Relaxed structures: P63/mmc Ti3Al(0001) on I4/mmm Ba2ZrS4(001)

5 cells of Ti3Al(0001) on 6 of Ba2ZrS4(001), with [1-100] along [010]; the film is strained by +3.6% and −0.3% in the plane and −0.9% along its normal. The learned potential PET-MAD placed the film on the substrate, for up to three pairs of terminations. DFT then relaxed up to 6 Å on each side of the interface, with the rest of the substrate held and the rest of the film rigid, and the same atoms of each slab alone.

The interface (25 Al, 36 Ba, 72 S, 75 Ti and 18 Zr atoms), relaxed in r2SCAN+rVV10:
226
Lattice="-9.917 0 0 -4.9585 -14.8754 0 0 0 46.08" pbc="T T F"
S -9.923 -9.923 6.698
S -4.964 -9.923 6.698
S -9.923 -4.964 6.698
S -4.964 -4.964 6.698
S -4.964 -0.006 6.698
S -0.006 -0.006 6.698
Ba -12.389 -12.398 7.133
Ba -7.431 -12.398 7.133
Ba -12.389 -7.439 7.133
Ba -7.431 -7.439 7.133
Ba -7.431 -2.481 7.133
Ba -2.472 -2.481 7.133
Zr -9.914 -9.919 9.236
Zr -4.955 -9.919 9.236
Zr -9.914 -4.96 9.236
Zr -4.955 -4.96 9.236
Zr -9.914 -0.002 9.236
Zr -4.955 -0.002 9.236
S -9.911 -12.399 9.272
S -4.952 -12.399 9.272
S -12.395 -9.919 9.271
S -7.437 -9.919 9.271
S -9.911 -7.441 9.272
S -4.952 -7.441 9.272
S -7.437 -4.961 9.271
S -2.478 -4.961 9.271
S -9.911 -2.482 9.272
S -4.952 -2.482 9.272
S -7.437 -0.002 9.271
S -2.478 -0.002 9.271
Ba -12.396 -12.396 11.508
Ba -7.438 -12.396 11.508
Ba -7.438 -7.438 11.508
Ba -2.479 -7.438 11.508
Ba -7.438 -2.479 11.508
Ba -2.479 -2.479 11.508
S -9.917 -9.917 11.85
S -4.958 -9.917 11.85
S -9.917 -4.958 11.85
S -4.958 -4.958 11.85
S -4.959 0 11.85
S 0 0 11.85
S -12.396 -12.396 14.574
S -7.438 -12.396 14.574
S -7.438 -7.438 14.574
S -2.479 -7.438 14.574
S -7.438 -2.479 14.574
S -2.479 -2.479 14.574
Ba -9.917 -9.917 14.917
Ba -4.958 -9.917 14.917
Ba -9.917 -4.958 14.917
Ba -4.958 -4.958 14.917
Ba -4.959 0 14.917
Ba 0 0 14.917
Zr -12.396 -12.396 17.153
S -9.917 -12.396 17.153
Zr -7.438 -12.396 17.153
S -4.958 -12.396 17.153
S -12.396 -9.917 17.153
S -7.438 -9.917 17.153
S -9.917 -7.438 17.153
Zr -7.438 -7.438 17.153
S -4.958 -7.438 17.153
Zr -2.479 -7.438 17.153
S -7.438 -4.958 17.153
S -2.479 -4.958 17.153
S -9.917 -2.479 17.153
Zr -7.438 -2.479 17.153
S -4.958 -2.479 17.153
Zr -2.479 -2.479 17.153
S -7.438 0 17.153
S -2.479 0 17.153
Ba -9.917 -9.917 19.389
Ba -4.958 -9.917 19.389
Ba -9.917 -4.958 19.389
Ba -4.958 -4.958 19.389
Ba -4.958 0 19.389
Ba 0 0 19.389
S -12.396 -12.396 19.732
S -7.438 -12.396 19.732
S -7.438 -7.438 19.732
S -2.479 -7.438 19.732
S -7.438 -2.479 19.732
S -2.479 -2.479 19.732
S -9.917 -9.917 22.456
S -4.958 -9.917 22.456
S -9.917 -4.958 22.456
S -4.958 -4.958 22.456
S -4.958 0 22.456
S 0 0 22.456
Ba -12.396 -12.396 22.798
Ba -7.438 -12.396 22.798
Ba -7.438 -7.438 22.798
Ba -2.479 -7.438 22.798
Ba -7.438 -2.479 22.798
Ba -2.479 -2.479 22.798
Zr -14.847 -14.868 24.864
Zr -9.942 -14.866 24.872
Zr -9.889 -9.926 24.863
Zr -4.982 -9.928 24.872
Zr -9.891 -4.959 24.886
Zr -4.987 -4.959 24.908
S -9.913 -12.392 25.022
S -4.956 -12.402 25.022
S -7.439 -4.958 25.019
S -12.395 -14.867 25.086
S -7.435 -9.928 25.091
S -12.392 -9.797 25.126
S -2.476 -0.124 25.121
S -9.907 -7.437 25.243
S -4.965 -7.441 25.24
S -2.475 -4.959 25.162
S -9.905 -2.482 25.248
S -4.964 -2.477 25.242
Ba -7.433 -12.653 27.041
Ba -12.392 -12.148 27.042
Ba -7.437 -7.456 27.155
Ba -2.479 -7.339 27.202
Ba -2.478 -2.578 27.204
Ba -7.435 -2.458 27.158
S -5.476 -4.964 28.238
S -14.237 -14.171 28.341
S -10.459 -14.145 28.288
S -5.499 -10.664 28.29
S -9.279 -10.639 28.345
S -9.293 -4.965 28.322
Ti -12.33 -13.938 30.118
Ti -9.927 -12.441 30.088
Ti -4.968 -12.369 30.09
Ti -7.371 -10.871 30.119
Ti -7.355 -4.967 30.101
Ti -4.883 -9.396 30.175
Ti -9.95 -9.301 30.206
Ti -9.919 -6.487 30.229
Ti -4.934 -6.399 30.178
Ti -4.934 -3.533 30.178
Ti -9.92 -3.444 30.228
Ti -9.95 -0.63 30.205
Ti -4.886 -0.538 30.175
Al -7.363 -13.933 30.284
Al -12.32 -10.879 30.285
Al -2.419 -4.967 30.257
Al -7.345 -7.898 30.388
Al -7.346 -2.038 30.39
Ti -12.366 -7.895 30.455
Ti -2.449 -2.037 30.455
Al -10.655 -13.89 32.427
Ti -5.637 -13.886 32.437
Ti -13.098 -12.39 32.44
Ti -8.136 -12.42 32.437
Ti -10.593 -10.921 32.438
Al -5.697 -10.915 32.427
Ti -3.185 -9.511 32.517
Ti -8.131 -9.401 32.477
Al -10.623 -7.931 32.529
Ti -5.606 -7.935 32.5
Ti -8.136 -6.454 32.495
Ti -3.22 -6.374 32.527
Ti -10.654 -4.964 32.472
Al -5.726 -4.965 32.461
Ti -3.217 -3.561 32.525
Ti -8.14 -3.482 32.497
Ti -5.607 -1.993 32.501
Al -0.706 -1.998 32.529
Ti -8.128 -0.534 32.476
Ti -3.189 -0.424 32.518
Ti -12.319 -13.895 34.775
Al -7.34 -13.895 34.776
Ti -9.855 -12.447 34.776
Ti -4.91 -12.352 34.776
Al -12.298 -10.92 34.776
Ti -7.36 -10.92 34.775
Ti -4.896 -9.472 34.776
Ti -9.868 -9.377 34.776
Ti -12.319 -7.945 34.775
Al -7.34 -7.944 34.776
Ti -9.855 -6.497 34.776
Ti -4.91 -6.402 34.776
Ti -7.36 -4.97 34.775
Al -2.381 -4.969 34.776
Ti -4.896 -3.522 34.776
Ti -9.868 -3.426 34.776
Al -7.34 -1.994 34.776
Ti -2.402 -1.995 34.775
Ti -9.855 -0.546 34.776
Ti -4.91 -0.451 34.776
Al -10.651 -13.891 37.034
Al -5.692 -10.915 37.034
Al -10.651 -7.94 37.034
Al -5.692 -4.965 37.034
Al -0.734 -1.99 37.034
Ti -5.646 -13.893 37.111
Ti -8.124 -12.45 37.093
Ti -13.086 -12.362 37.094
Ti -10.604 -10.918 37.111
Ti -3.166 -9.475 37.093
Ti -8.128 -9.387 37.094
Ti -5.646 -7.943 37.111
Ti -8.124 -6.5 37.093
Ti -3.169 -6.412 37.094
Ti -10.604 -4.968 37.111
Ti -3.166 -3.525 37.093
Ti -8.128 -3.437 37.094
Ti -5.646 -1.993 37.111
Ti -8.124 -0.55 37.093
Ti -3.169 -0.462 37.094
Ti -12.254 -13.893 39.284
Ti -9.904 -12.521 39.296
Ti -4.943 -12.293 39.297
Ti -7.296 -10.918 39.284
Ti -4.946 -9.545 39.296
Ti -9.902 -9.318 39.297
Ti -12.254 -7.943 39.284
Ti -9.904 -6.57 39.296
Ti -4.943 -6.343 39.297
Ti -7.296 -4.968 39.284
Ti -4.946 -3.595 39.296
Ti -9.902 -3.367 39.297
Ti -2.337 -1.993 39.284
Ti -9.904 -0.62 39.296
Ti -4.943 -0.392 39.297
Al -7.357 -13.894 39.397
Al -12.316 -10.919 39.397
Al -7.357 -7.944 39.397
Al -2.399 -4.969 39.397
Al -7.357 -1.994 39.397

The strained slab of P63/mmc Ti3Al(0001) alone (25 Al and 75 Ti atoms), relaxed in r2SCAN+rVV10:
100
Lattice="-9.917 0 0 -4.9585 -14.8754 0 0 0 22.4" pbc="T T F"
Al -7.345 -13.892 6.582
Al -12.303 -10.917 6.582
Al -7.345 -7.942 6.582
Al -2.386 -4.967 6.582
Al -7.345 -1.992 6.582
Ti -12.295 -13.89 6.728
Ti -9.887 -12.507 6.703
Ti -4.93 -12.3 6.703
Ti -7.336 -10.915 6.728
Ti -4.929 -9.532 6.702
Ti -9.888 -9.325 6.703
Ti -12.295 -7.94 6.729
Ti -9.887 -6.557 6.702
Ti -4.929 -6.35 6.703
Ti -7.337 -4.965 6.728
Ti -4.929 -3.582 6.703
Ti -9.888 -3.374 6.704
Ti -2.378 -1.99 6.728
Ti -9.887 -0.607 6.703
Ti -4.93 -0.399 6.703
Al -10.649 -13.89 8.95
Ti -5.625 -13.891 8.859
Ti -8.119 -12.456 8.873
Ti -13.08 -12.354 8.874
Ti -10.583 -10.916 8.859
Al -5.69 -10.915 8.95
Ti -3.161 -9.482 8.873
Ti -8.122 -9.379 8.874
Al -10.649 -7.94 8.95
Ti -5.625 -7.941 8.859
Ti -8.119 -6.506 8.873
Ti -3.164 -6.404 8.875
Ti -10.583 -4.967 8.859
Al -5.69 -4.965 8.95
Ti -3.16 -3.531 8.873
Ti -8.122 -3.429 8.874
Ti -5.625 -1.991 8.859
Ti -8.119 -0.556 8.873
Ti -3.163 -0.454 8.874
Al -0.732 -1.989 8.95
Ti -12.318 -13.895 11.198
Al -7.339 -13.895 11.198
Ti -9.854 -12.447 11.199
Ti -4.909 -12.352 11.199
Al -12.297 -10.919 11.198
Ti -7.359 -10.92 11.198
Ti -4.895 -9.472 11.199
Ti -9.867 -9.377 11.199
Ti -12.318 -7.945 11.198
Al -7.339 -7.944 11.198
Ti -9.854 -6.497 11.199
Ti -4.909 -6.401 11.199
Ti -7.359 -4.97 11.198
Al -2.38 -4.969 11.198
Ti -4.895 -3.522 11.199
Ti -9.867 -3.426 11.199
Al -7.339 -1.994 11.198
Ti -2.401 -1.995 11.198
Ti -9.854 -0.546 11.199
Ti -4.909 -0.451 11.199
Al -10.65 -13.89 13.457
Ti -5.645 -13.893 13.533
Ti -13.085 -12.362 13.517
Ti -8.123 -12.45 13.516
Ti -10.604 -10.918 13.533
Al -5.691 -10.915 13.457
Ti -3.165 -9.475 13.516
Ti -8.127 -9.387 13.517
Al -10.65 -7.94 13.457
Ti -5.645 -7.943 13.533
Ti -8.123 -6.5 13.516
Ti -3.168 -6.412 13.517
Ti -10.603 -4.968 13.533
Al -5.691 -4.965 13.457
Ti -3.165 -3.525 13.516
Ti -8.127 -3.437 13.517
Ti -5.645 -1.993 13.533
Al -0.733 -1.99 13.457
Ti -8.123 -0.55 13.516
Ti -3.168 -0.462 13.517
Ti -12.254 -13.893 15.707
Ti -9.903 -12.52 15.718
Ti -4.942 -12.293 15.719
Ti -7.295 -10.918 15.707
Ti -4.945 -9.545 15.718
Ti -9.901 -9.317 15.719
Ti -12.254 -7.943 15.707
Ti -9.903 -6.57 15.718
Ti -4.942 -6.342 15.719
Ti -7.295 -4.968 15.707
Ti -4.945 -3.595 15.718
Ti -9.901 -3.367 15.719
Ti -2.337 -1.993 15.707
Ti -9.903 -0.62 15.718
Ti -4.942 -0.392 15.719
Al -7.356 -13.894 15.82
Al -12.315 -10.919 15.82
Al -7.356 -7.944 15.82
Al -2.398 -4.969 15.82
Al -7.356 -1.994 15.82
